Relaxed surfaces of Mn3Fe2Si3 (P63/mcm)

Miller indices refer to the conventional cell with roughly a = 6.8 Å, c = 4.7 Å. A slab's termination, or an adsorbate's site, needn't be the most stable one. Unless it was free, the lattice is the bulk crystal's, which may come from another functional.

A (0001) slab (12 Fe, 18 Mn and 18 Si atoms, net moment 79.7 μB), relaxed in r2SCAN:
48
Lattice="6.9188 0 0 -3.4594 5.9919 0 0 0 28.3844" pbc="T T F"
Fe 0 3.995 7.287
Si 2.755 0.027 8.223
Si 5.518 2.372 8.223
Si 2.105 3.593 8.223
Mn 0.847 1.511 8.446
Mn -2.574 4.502 8.446
Mn 1.727 5.97 8.446
Fe 3.459 1.997 9.334
Fe 0 3.995 9.556
Si 4.123 0.012 10.69
Mn -0.824 1.434 10.681
Si 1.408 2.415 10.69
Si 4.847 3.565 10.69
Mn 2.63 4.561 10.681
Mn -1.805 5.989 10.681
Fe 3.459 1.997 11.78
Fe 0 3.995 11.896
Si 2.785 0.002 13.016
Mn 5.274 0.001 13.021
Mn 0.823 1.424 13.021
Si 5.525 2.411 13.016
Si 2.068 3.579 13.016
Mn 4.281 4.567 13.021
Fe 3.459 1.997 14.151
Fe 0 3.995 14.234
Mn -0.821 1.425 15.364
Si 1.391 2.413 15.368
Si -2.065 3.58 15.368
Mn 2.636 4.568 15.364
Mn -1.815 5.991 15.364
Si 0.674 5.99 15.368
Fe 3.459 1.997 16.489
Fe 0 3.995 16.604
Mn 5.265 0.003 17.704
Mn 0.83 1.431 17.704
Si -1.387 2.427 17.694
Si 2.051 3.577 17.694
Mn 4.284 4.558 17.704
Si -0.664 5.98 17.694
Fe 3.459 1.997 18.828
Fe 0 3.995 19.051
Mn 1.733 0.022 19.938
Mn 6.034 1.49 19.938
Mn 2.612 4.481 19.938
Si 1.354 2.399 20.162
Si -2.059 3.62 20.162
Si 0.705 5.965 20.162
Fe 3.459 1.997 21.097

A (0001) slab (12 Fe, 18 Mn and 18 Si atoms, net moment 81.1 μB), relaxed in r2SCAN with the first 16 atoms held:
48
Lattice="6.9188 0 0 -3.4594 5.9919 0 0 0 27.209" pbc="T T F"
Fe 3.459 1.997 11.841
Fe 0 3.995 11.841
Si 2.782 0 13.017
Mn 5.27 0 13.017
Mn 0.825 1.428 13.017
Si -1.391 2.41 13.017
Si 2.068 3.582 13.017
Mn -2.635 4.564 13.017
Fe 3.459 1.997 14.192
Fe 0 3.995 14.192
Mn 1.649 0 15.368
Si 4.136 0 15.368
Mn -0.825 1.428 15.368
Si 1.391 2.41 15.368
Si -2.068 3.582 15.368
Mn 2.635 4.564 15.368
Fe 3.459 1.997 7.155
Fe 0 3.995 7.155
Si 2.683 0 8.039
Si -1.341 2.323 8.039
Si 2.118 3.669 8.039
Mn 5.106 0 8.387
Mn 0.906 1.57 8.387
Mn -2.553 4.422 8.387
Fe 3.459 1.997 9.467
Fe 0 3.995 9.467
Mn 1.683 0 10.584
Mn -0.841 1.457 10.584
Mn 2.618 4.535 10.584
Si 4.146 0 10.694
Si 1.386 2.401 10.694
Si -2.073 3.591 10.694
Fe 3.459 1.997 16.582
Fe 0 3.995 16.582
Mn 5.288 0 17.63
Mn 0.815 1.412 17.63
Mn -2.644 4.58 17.63
Si 2.816 0 17.704
Si -1.408 2.438 17.704
Si 2.052 3.553 17.704
Fe 3.459 1.997 19.038
Fe 0 3.995 19.038
Mn 1.69 0 19.906
Mn -0.845 1.463 19.906
Mn 2.615 4.529 19.906
Si 4.161 0 20.01
Si 1.379 2.388 20.01
Si -2.081 3.604 20.01

A (10-10) slab (8 Fe, 12 Mn and 12 Si atoms, net moment 54.7 μB), relaxed in r2SCAN:
32
Lattice="4.7015 0 0 0 6.9188 0 0 0 25.0912" pbc="T T F"
Si 1.175 1.935 7.016
Si 3.526 4.984 7.016
Fe 0 0 7.675
Fe 2.351 0 7.675
Mn 3.526 2.57 7.835
Mn 1.175 4.348 7.835
Mn 1.175 1.798 9.518
Mn 3.526 5.121 9.518
Si 3.526 0.743 9.552
Si 1.175 6.176 9.552
Mn 3.526 2.64 11
Mn 1.175 4.279 11
Fe 0 0 11.558
Fe 2.351 0 11.558
Si 1.175 2.069 11.939
Si 3.526 4.85 11.939
Si 3.526 1.391 13.152
Si 1.175 5.528 13.152
Fe 0 3.459 13.533
Fe 2.351 3.459 13.533
Mn 1.175 0.82 14.092
Mn 3.526 6.099 14.092
Si 1.175 2.717 15.539
Si 3.526 4.202 15.539
Mn 3.526 1.661 15.574
Mn 1.175 5.258 15.574
Mn 1.175 0.889 17.257
Mn 3.526 6.03 17.257
Fe 0 3.459 17.416
Fe 2.351 3.459 17.416
Si 3.526 1.525 18.075
Si 1.175 5.394 18.075

A (10-12) slab (20 Fe, 30 Mn and 30 Si atoms, net moment 139.2 μB), relaxed in r2SCAN:
80
Lattice="6.9188 0 0 0 12.873 0 0 0 24.7935" pbc="T T F"
Si 5.507 3.579 7.186
Si 4.871 10.016 7.186
Mn 0.796 2.701 7.589
Mn 2.664 9.138 7.589
Fe 0.049 5.389 7.671
Fe 3.41 11.826 7.671
Si 2.725 1.245 7.864
Si 0.735 7.681 7.864
Mn 5.152 1.346 8.114
Mn 5.227 7.782 8.114
Fe 3.436 3.46 8.356
Fe 0.023 9.896 8.356
Si 4.801 5.454 8.635
Si 5.577 11.891 8.635
Mn 2.573 6.355 8.653
Mn 0.886 12.792 8.653
Si 1.395 4.352 9.314
Si 2.064 10.788 9.314
Mn 6.049 3.547 9.752
Fe 6.894 6.278 9.819
Mn 4.329 9.984 9.752
Fe 3.484 12.715 9.819
Mn 1.692 2.128 10.222
Mn 1.767 8.564 10.222
Si 4.153 2.144 10.259
Si 6.225 8.58 10.259
Fe 3.471 4.438 10.525
Fe 6.907 10.875 10.525
Mn 6.112 0.794 10.712
Mn 4.266 7.23 10.712
Si 2.051 6.337 11.118
Si 1.408 12.773 11.118
Si 5.53 5.257 11.539
Si 4.848 11.693 11.539
Mn 0.832 4.316 11.869
Mn 2.628 10.752 11.869
Fe 3.462 0.717 12.047
Fe 6.916 7.153 12.047
Si 2.807 3.005 12.397
Mn 5.29 3.005 12.397
Si 0.652 9.441 12.397
Mn 5.088 9.441 12.397
Fe 3.462 5.293 12.747
Fe 6.916 11.73 12.747
Mn 0.832 1.694 12.925
Mn 2.628 8.131 12.925
Si 5.53 0.753 13.255
Si 4.848 7.189 13.255
Si 1.408 6.109 13.675
Si 2.051 12.546 13.675
Mn 6.112 5.216 14.081
Mn 4.266 11.653 14.081
Fe 3.471 1.571 14.268
Fe 6.907 8.008 14.268
Si 4.153 3.866 14.535
Si 6.225 10.303 14.535
Mn 1.692 3.882 14.571
Mn 1.767 10.318 14.571
Mn 6.049 2.462 15.042
Fe 3.484 6.168 14.974
Mn 4.329 8.899 15.042
Fe 6.894 12.605 14.974
Si 1.395 1.658 15.48
Si 2.064 8.095 15.48
Mn 0.886 6.091 16.14
Mn 2.573 12.528 16.14
Si 4.801 0.556 16.158
Si 5.577 6.992 16.158
Fe 3.436 2.55 16.438
Fe 0.023 8.987 16.438
Mn 5.152 4.664 16.679
Mn 5.227 11.1 16.679
Si 2.725 4.765 16.929
Si 0.735 11.201 16.929
Fe 0.049 0.62 17.122
Fe 3.41 7.057 17.122
Mn 0.796 3.309 17.204
Mn 2.664 9.745 17.204
Si 5.507 2.43 17.607
Si 4.871 8.867 17.607

A (11-22) slab (24 Fe, 36 Mn and 36 Si atoms, net moment 164.6 μB), relaxed in r2SCAN:
96
Lattice="8.365 0 0 0 11.9838 0 0 0 25.1849" pbc="T T F"
Si 5.702 0 7.213
Mn 1.407 1.451 7.323
Mn 1.407 10.533 7.323
Si 5.009 3.606 7.493
Si 5.009 8.378 7.493
Fe 6.747 2.051 7.752
Fe 2.62 3.977 7.755
Mn 4.762 5.992 7.766
Fe 2.62 8.007 7.755
Fe 6.747 9.933 7.752
Si 0.268 3.558 7.852
Mn 0.49 5.992 7.905
Si 0.268 8.426 7.852
Si 7.983 0 8.104
Mn 4.036 1.455 8.27
Mn 4.036 10.529 8.27
Si 2.703 5.992 9.041
Mn 6.775 4.528 9.092
Mn 6.775 7.455 9.092
Si 2.168 2.406 9.507
Si 2.168 9.577 9.507
Mn 1.937 0 9.647
Fe 8.124 1.971 9.655
Fe 3.937 4.013 9.686
Fe 3.937 7.97 9.686
Fe 8.124 10.013 9.655
Mn 6.037 0 9.777
Si 5.763 2.426 9.889
Si 5.763 9.558 9.889
Mn 1.131 4.538 10.213
Mn 1.131 7.446 10.213
Si 5.22 5.992 10.275
Si 8.252 0 11.034
Mn 3.946 1.421 11.131
Mn 3.946 10.563 11.131
Si 7.639 3.578 11.41
Si 7.639 8.405 11.41
Fe 1.089 1.998 11.616
Fe 5.286 4.003 11.631
Mn 3.134 5.992 11.649
Mn 7.462 5.992 11.57
Fe 5.286 7.981 11.631
Fe 1.089 9.985 11.616
Si 2.916 3.579 11.817
Si 2.916 8.405 11.817
Mn 6.64 1.428 12.139
Mn 6.64 10.556 12.139
Si 2.313 0 12.217
Mn 1.069 4.564 13.046
Si 5.395 5.992 12.968
Mn 1.069 7.42 13.046
Si 4.792 2.413 13.368
Si 4.792 9.571 13.368
Mn 4.575 0 13.536
Mn 0.246 0 13.615
Fe 2.422 1.989 13.554
Fe 6.619 3.993 13.569
Fe 6.619 7.99 13.569
Fe 2.422 9.995 13.554
Si 0.069 2.414 13.775
Si 0.069 9.57 13.775
Mn 3.762 4.571 14.054
Mn 3.762 7.412 14.054
Si 7.821 5.992 14.151
Si 2.488 0 14.91
Mn 6.577 1.454 14.972
Mn 6.577 10.53 14.972
Si 1.945 3.566 15.296
Si 1.945 8.418 15.296
Mn 1.672 5.992 15.408
Fe 3.771 1.978 15.499
Fe 7.949 4.021 15.53
Mn 5.771 5.992 15.538
Fe 7.949 7.963 15.53
Fe 3.771 10.005 15.499
Si 5.54 3.585 15.678
Si 5.54 8.398 15.678
Si 5.005 0 16.144
Mn 0.933 1.463 16.093
Mn 0.933 10.52 16.093
Mn 3.673 4.537 16.915
Mn 3.673 7.447 16.915
Si 8.09 5.992 17.081
Mn 7.218 0 17.28
Si 7.441 2.434 17.333
Si 7.441 9.55 17.333
Mn 2.946 0 17.419
Fe 5.088 2.015 17.43
Fe 0.961 3.941 17.433
Fe 0.961 8.042 17.433
Fe 5.088 9.969 17.43
Si 2.699 2.386 17.692
Si 2.699 9.598 17.692
Mn 6.302 4.541 17.862
Mn 6.302 7.442 17.862
Si 2.007 5.992 17.972
